Relaxed structures: Y3Ag2Al7

In Y3Ag2Al7, one Al atom in 21 (6-fold site) was replaced by Ni, Zn or Pb. All runs used one cell of 36 atoms, in which the atoms and the lattice relaxed.

Y3Ag2Al7 (C2/m), relaxed in r2SCAN:
{"group": "C2/m", "cell": {"a": 9.588, "b": 5.533, "c": 9.319, "beta": 110.11}, "sites": [["Ag", "4i", 0.1644, 0.5, 0.9932], ["Al", "2d", 0, 0.5, 0.5], ["Al", "4i", 0.0869, 0.5, 0.2497], ["Al", "8j", 0.1687, 0.2446, 0.7504], ["Y", "2a", 0, 0, 0], ["Y", "4i", 0.1423, 0, 0.4269]]}

Y3Ag2Al7 (C2/m), relaxed in PBEsol:
{"group": "C2/m", "cell": {"a": 9.536, "b": 5.503, "c": 9.259, "beta": 110.12}, "sites": [["Ag", "4i", 0.1644, 0.5, 0.9931], ["Al", "2d", 0, 0.5, 0.5], ["Al", "4i", 0.087, 0.5, 0.2496], ["Al", "8j", 0.1687, 0.2444, 0.7505], ["Y", "2a", 0, 0, 0], ["Y", "4i", 0.1423, 0, 0.427]]}

Y3Ag2Al7 (C2/m), relaxed in HSE06:
{"group": "C2/m", "cell": {"a": 9.61, "b": 5.545, "c": 9.332, "beta": 110.12}, "sites": [["Ag", "4i", 0.1641, 0.5, 0.9923], ["Al", "2d", 0, 0.5, 0.5], ["Al", "4i", 0.0876, 0.5, 0.2508], ["Al", "8j", 0.1685, 0.244, 0.7494], ["Y", "2a", 0, 0, 0], ["Y", "4i", 0.1423, 0, 0.4268]]}

Ni substituting for Al (6-fold site) in Y3Ag2Al7 (C2/m), 1 in 21, relaxed in r2SCAN:
{"group": "C2/m", "cell": {"a": 9.571, "b": 16.577, "c": 9.259, "beta": 110.18}, "sites": [["Ag", "4i", 0.1598, 0.5, 0.991], ["Ag", "8j", 0.1674, 0.1644, 0.9951], ["Al", "4h", 0, 0.1665, 0.5], ["Al", "4i", 0.0864, 0.5, 0.2648], ["Al", "8j", 0.0873, 0.1655, 0.248], ["Al", "8j", 0.1609, 0.4179, 0.7353], ["Al", "8j", 0.1672, 0.2532, 0.752], ["Al", "8j", 0.1725, 0.0813, 0.7515], ["Ni", "2d", 0, 0.5, 0.5], ["Y", "2a", 0, 0, 0], ["Y", "4g", 0, 0.3318, 0], ["Y", "4i", 0.1413, 0, 0.4274], ["Y", "8j", 0.143, 0.3323, 0.4272]]}

Ni substituting for Al (6-fold site) in Y3Ag2Al7 (C2/m), 1 in 21, relaxed in PBEsol:
{"group": "C2/m", "cell": {"a": 9.523, "b": 16.493, "c": 9.192, "beta": 110.24}, "sites": [["Ag", "4i", 0.1591, 0.5, 0.9904], ["Ag", "8j", 0.1677, 0.1641, 0.9951], ["Al", "4h", 0, 0.1664, 0.5], ["Al", "4i", 0.0869, 0.5, 0.2659], ["Al", "8j", 0.0874, 0.1654, 0.2479], ["Al", "8j", 0.1607, 0.4178, 0.7343], ["Al", "8j", 0.1672, 0.2533, 0.7522], ["Al", "8j", 0.1729, 0.0812, 0.7515], ["Ni", "2d", 0, 0.5, 0.5], ["Y", "2a", 0, 0, 0], ["Y", "4g", 0, 0.3317, 0], ["Y", "4i", 0.141, 0, 0.4273], ["Y", "8j", 0.143, 0.3321, 0.4271]]}

Ni substituting for Al (6-fold site) in Y3Ag2Al7 (C2/m), 1 in 21, relaxed in HSE06:
{"group": "C2/m", "cell": {"a": 9.601, "b": 16.632, "c": 9.265, "beta": 110.22}, "sites": [["Ag", "4i", 0.159, 0.5, 0.99], ["Ag", "8j", 0.1673, 0.1642, 0.9942], ["Al", "4h", 0, 0.1665, 0.5], ["Al", "4i", 0.0871, 0.5, 0.2677], ["Al", "8j", 0.0883, 0.1654, 0.2489], ["Al", "8j", 0.16, 0.418, 0.7326], ["Al", "8j", 0.1668, 0.2537, 0.7511], ["Al", "8j", 0.1728, 0.081, 0.7503], ["Ni", "2d", 0, 0.5, 0.5], ["Y", "2a", 0, 0, 0], ["Y", "4g", 0, 0.3313, 0], ["Y", "4i", 0.1406, 0, 0.4268], ["Y", "8j", 0.1429, 0.332, 0.4266]]}

Zn substituting for Al (6-fold site) in Y3Ag2Al7 (C2/m), 1 in 21, relaxed in r2SCAN:
{"group": "C2/m", "cell": {"a": 9.584, "b": 16.595, "c": 9.302, "beta": 110.11}, "sites": [["Ag", "4i", 0.1637, 0.5, 0.9926], ["Ag", "8j", 0.165, 0.1662, 0.9937], ["Al", "4h", 0, 0.1666, 0.5], ["Al", "4i", 0.0866, 0.5, 0.2529], ["Al", "8j", 0.0871, 0.1663, 0.2493], ["Al", "8j", 0.1667, 0.4157, 0.7468], ["Al", "8j", 0.1682, 0.2522, 0.7507], ["Al", "8j", 0.1698, 0.0815, 0.7508], ["Y", "2a", 0, 0, 0], ["Y", "4g", 0, 0.3333, 0], ["Y", "4i", 0.1419, 0, 0.4271], ["Y", "8j", 0.1426, 0.333, 0.427], ["Zn", "2d", 0, 0.5, 0.5]]}

Zn substituting for Al (6-fold site) in Y3Ag2Al7 (C2/m), 1 in 21, relaxed in PBEsol:
{"group": "C2/m", "cell": {"a": 9.532, "b": 16.506, "c": 9.239, "beta": 110.13}, "sites": [["Ag", "4i", 0.1634, 0.5, 0.9923], ["Ag", "8j", 0.1651, 0.1661, 0.9936], ["Al", "4h", 0, 0.1666, 0.5], ["Al", "4i", 0.0868, 0.5, 0.2534], ["Al", "8j", 0.0872, 0.1662, 0.2492], ["Al", "8j", 0.1666, 0.4156, 0.7463], ["Al", "8j", 0.1682, 0.2523, 0.7508], ["Al", "8j", 0.17, 0.0814, 0.7509], ["Y", "2a", 0, 0, 0], ["Y", "4g", 0, 0.3333, 0], ["Y", "4i", 0.1419, 0, 0.4272], ["Y", "8j", 0.1426, 0.333, 0.4271], ["Zn", "2d", 0, 0.5, 0.5]]}

Zn substituting for Al (6-fold site) in Y3Ag2Al7 (C2/m), 1 in 21, relaxed in HSE06:
{"group": "C2/m", "cell": {"a": 9.614, "b": 16.646, "c": 9.314, "beta": 110.14}, "sites": [["Ag", "4i", 0.1635, 0.5, 0.9919], ["Ag", "8j", 0.1647, 0.1663, 0.9927], ["Al", "4h", 0, 0.1667, 0.5], ["Al", "4i", 0.0874, 0.5, 0.2535], ["Al", "8j", 0.0878, 0.1663, 0.2503], ["Al", "8j", 0.1669, 0.4154, 0.7463], ["Al", "8j", 0.1681, 0.2524, 0.7497], ["Al", "8j", 0.1695, 0.0813, 0.7497], ["Y", "2a", 0, 0, 0], ["Y", "4g", 0, 0.3333, 0], ["Y", "4i", 0.1416, 0, 0.4267], ["Y", "8j", 0.1425, 0.3329, 0.4266], ["Zn", "2d", 0, 0.5, 0.5]]}

Pb substituting for Al (6-fold site) in Y3Ag2Al7 (C2/m), 1 in 21, relaxed in r2SCAN:
{"group": "C2/m", "cell": {"a": 9.62, "b": 16.659, "c": 9.392, "beta": 110.06}, "sites": [["Ag", "4i", 0.1702, 0.5, 0.9953], ["Ag", "8j", 0.1607, 0.169, 0.9899], ["Al", "4h", 0, 0.167, 0.5], ["Al", "4i", 0.0858, 0.5, 0.2363], ["Al", "8j", 0.0874, 0.167, 0.2516], ["Al", "8j", 0.1675, 0.0818, 0.7487], ["Al", "8j", 0.1688, 0.2516, 0.7487], ["Al", "8j", 0.1756, 0.4124, 0.7638], ["Pb", "2d", 0, 0.5, 0.5], ["Y", "2a", 0, 0, 0], ["Y", "4g", 0, 0.3344, 0], ["Y", "4i", 0.1404, 0, 0.4254], ["Y", "8j", 0.1427, 0.3328, 0.4259]]}

Pb substituting for Al (6-fold site) in Y3Ag2Al7 (C2/m), 1 in 21, relaxed in PBEsol:
{"group": "C2/m", "cell": {"a": 9.565, "b": 16.564, "c": 9.334, "beta": 110.06}, "sites": [["Ag", "4i", 0.1706, 0.5, 0.9953], ["Ag", "8j", 0.1605, 0.1692, 0.9899], ["Al", "4h", 0, 0.167, 0.5], ["Al", "4i", 0.0855, 0.5, 0.2361], ["Al", "8j", 0.0875, 0.1671, 0.2516], ["Al", "8j", 0.1674, 0.0818, 0.7488], ["Al", "8j", 0.169, 0.2516, 0.7488], ["Al", "8j", 0.1755, 0.4124, 0.7638], ["Pb", "2d", 0, 0.5, 0.5], ["Y", "2a", 0, 0, 0], ["Y", "4g", 0, 0.3344, 0], ["Y", "4i", 0.1406, 0, 0.4256], ["Y", "8j", 0.1427, 0.3329, 0.426]]}

Pb substituting for Al (6-fold site) in Y3Ag2Al7 (C2/m), 1 in 21, relaxed in HSE06:
{"group": "C2/m", "cell": {"a": 9.638, "b": 16.689, "c": 9.408, "beta": 110.08}, "sites": [["Ag", "4i", 0.1697, 0.5, 0.9945], ["Ag", "8j", 0.1605, 0.1689, 0.9889], ["Al", "4h", 0, 0.167, 0.5], ["Al", "4i", 0.0864, 0.5, 0.2375], ["Al", "8j", 0.0881, 0.167, 0.2528], ["Al", "8j", 0.1673, 0.0817, 0.7475], ["Al", "8j", 0.1687, 0.2517, 0.7477], ["Al", "8j", 0.1754, 0.4123, 0.7628], ["Pb", "2d", 0, 0.5, 0.5], ["Y", "2a", 0, 0, 0], ["Y", "4g", 0, 0.3344, 0], ["Y", "4i", 0.1405, 0, 0.4252], ["Y", "8j", 0.1425, 0.3329, 0.4257]]}
